Relaxed structures: P4/nmm TaMoN(001) on Fm-3m CaO(100)

5 cells of TaMoN(001) on 4 of CaO(100), with [2-10] along [011]; the film is strained by −1.3% and −1.3% in the plane and +1.0% along its normal. The learned potential PET-MAD placed the film on the substrate, for up to three pairs of terminations. DFT then relaxed up to 6 Å on each side of the interface, with the rest of the substrate held and the rest of the film rigid, and the same atoms of each slab alone.

The interface (32 Ca, 20 Mo, 20 N, 32 O and 20 Ta atoms), relaxed in r2SCAN+rVV10:
124
Lattice="6.7783 0 0 0 6.7783 0 0 0 48" pbc="T T F"
Ca 1.696 1.692 7.387
Ca 5.085 1.692 7.387
O -0.001 3.386 7.418
O 3.389 3.386 7.418
Ca 1.696 5.081 7.387
Ca 5.085 5.081 7.387
O -0.001 6.775 7.418
O 3.389 6.775 7.418
O 1.694 1.694 9.763
O 5.083 1.694 9.763
Ca 0.001 3.388 9.753
Ca 3.39 3.388 9.753
O 1.694 5.084 9.763
O 5.083 5.084 9.763
Ca 0.001 6.777 9.753
Ca 3.39 6.777 9.753
O 0 0 12.145
O 3.389 0 12.145
Ca 1.695 1.695 12.145
Ca 5.084 1.695 12.145
O 0 3.389 12.145
O 3.389 3.389 12.145
Ca 1.695 5.084 12.145
Ca 5.084 5.084 12.145
Ca 0 0 14.542
Ca 3.389 0 14.542
O 1.695 1.695 14.542
O 5.084 1.695 14.542
Ca 0 3.389 14.542
Ca 3.389 3.389 14.542
O 1.695 5.084 14.542
O 5.084 5.084 14.542
O 0 0 16.938
O 3.389 0 16.938
Ca 1.695 1.695 16.938
Ca 5.084 1.695 16.938
O 0 3.389 16.938
O 3.389 3.389 16.938
Ca 1.695 5.084 16.938
Ca 5.084 5.084 16.938
Ca 0 0 19.335
Ca 3.389 0 19.335
O 1.695 1.695 19.335
O 5.084 1.695 19.335
Ca 0 3.389 19.335
Ca 3.389 3.389 19.335
O 1.695 5.084 19.335
O 5.084 5.084 19.335
Ca 1.695 1.695 21.727
Ca 5.084 1.694 21.731
O 3.422 3.408 21.743
O 6.76 3.421 21.742
Ca 1.694 5.083 21.731
Ca 5.084 5.083 21.687
O 3.409 6.745 21.743
O 6.746 6.759 21.742
O 1.696 1.696 23.976
O 5.086 1.692 24.015
O 1.691 5.088 24.015
Ca 6.72 0.083 24.145
Ca 3.451 3.302 24.145
Ca 0.085 3.448 24.146
Ca 3.305 6.717 24.144
O 5.082 5.076 24.582
N 5.803 0.339 26.764
N 4.361 3.011 26.765
N 0.358 4.342 26.763
N 3.029 5.784 26.766
N 1.693 1.673 26.906
Ta 5.082 5.066 26.885
Ta 3.751 1.01 27.222
Ta 6.413 2.339 27.219
Ta 2.358 3.73 27.222
Ta 1.029 6.393 27.219
Mo 5.754 0.293 28.99
Mo 4.411 3.055 28.991
Mo 0.312 4.391 28.99
Mo 3.074 5.734 28.991
Mo 1.693 1.673 29.056
Mo 3.733 0.993 30.536
Mo 6.431 2.354 30.536
Mo 2.374 3.714 30.536
Mo 5.082 5.063 30.545
Mo 1.012 6.411 30.536
Ta 5.76 0.318 32.392
Ta 1.693 1.673 32.392
Ta 4.404 3.029 32.392
Ta 0.337 4.385 32.392
Ta 3.048 5.74 32.392
N 3.726 0.995 32.735
N 6.437 2.351 32.735
N 2.37 3.707 32.735
N 5.082 5.062 32.735
N 1.015 6.418 32.735
N 5.759 0.317 34.668
N 1.692 1.673 34.668
N 4.403 3.029 34.668
N 0.336 4.384 34.668
N 3.047 5.74 34.668
Ta 3.725 0.995 35.011
Ta 6.437 2.351 35.011
Ta 2.37 3.706 35.011
Ta 5.081 5.062 35.011
Ta 1.014 6.418 35.011
Mo 5.753 0.313 36.854
Mo 1.686 1.669 36.854
Mo 4.398 3.024 36.854
Mo 0.331 4.38 36.854
Mo 3.042 5.736 36.854
Mo 3.721 0.991 38.358
Mo 6.432 2.347 38.358
Mo 2.365 3.702 38.358
Mo 5.076 5.058 38.358
Mo 1.009 6.414 38.358
Ta 5.758 0.314 40.209
Ta 1.691 1.67 40.209
Ta 4.402 3.025 40.209
Ta 0.335 4.381 40.209
Ta 3.047 5.737 40.209
N 3.724 0.99 40.576
N 6.436 2.346 40.576
N 2.369 3.702 40.576
N 5.08 5.057 40.576
N 1.013 6.413 40.576

The strained slab of P4/nmm TaMoN(001) alone (20 Mo, 20 N and 20 Ta atoms), relaxed in r2SCAN+rVV10:
60
Lattice="6.7783 0 0 0 6.7783 0 0 0 26.88" pbc="T T F"
N 5.763 0.316 6.53
N 1.696 1.672 6.53
N 4.407 3.028 6.53
N 0.34 4.383 6.53
N 3.052 5.739 6.53
Ta 3.73 0.994 6.919
Ta 6.441 2.35 6.919
Ta 2.374 3.705 6.919
Ta 5.085 5.061 6.919
Ta 1.018 6.417 6.919
Mo 5.763 0.316 8.746
Mo 1.696 1.672 8.746
Mo 4.407 3.027 8.746
Mo 0.34 4.383 8.746
Mo 3.051 5.739 8.746
Mo 3.729 0.994 10.279
Mo 6.441 2.349 10.278
Mo 2.373 3.705 10.279
Mo 5.085 5.061 10.279
Mo 1.018 6.417 10.279
Ta 5.763 0.316 12.131
Ta 1.696 1.672 12.131
Ta 4.407 3.027 12.131
Ta 0.34 4.383 12.131
Ta 3.051 5.739 12.131
N 3.729 0.994 12.474
N 6.44 2.349 12.474
N 2.373 3.705 12.474
N 5.085 5.061 12.474
N 1.018 6.417 12.474
N 5.762 0.316 14.408
N 1.695 1.671 14.408
N 4.406 3.027 14.408
N 0.339 4.383 14.408
N 3.05 5.739 14.408
Ta 3.728 0.993 14.75
Ta 6.44 2.349 14.75
Ta 2.373 3.705 14.75
Ta 5.084 5.06 14.75
Ta 1.017 6.416 14.75
Mo 5.756 0.311 16.593
Mo 1.689 1.667 16.593
Mo 4.401 3.022 16.593
Mo 0.334 4.378 16.593
Mo 3.045 5.734 16.593
Mo 3.724 0.989 18.098
Mo 6.435 2.345 18.098
Mo 2.368 3.701 18.098
Mo 5.079 5.056 18.098
Mo 1.012 6.412 18.098
Ta 5.761 0.312 19.948
Ta 1.694 1.668 19.948
Ta 4.405 3.024 19.948
Ta 0.338 4.38 19.948
Ta 3.05 5.735 19.948
N 3.727 0.989 20.316
N 6.439 2.345 20.316
N 2.372 3.7 20.316
N 5.083 5.056 20.316
N 1.016 6.412 20.316
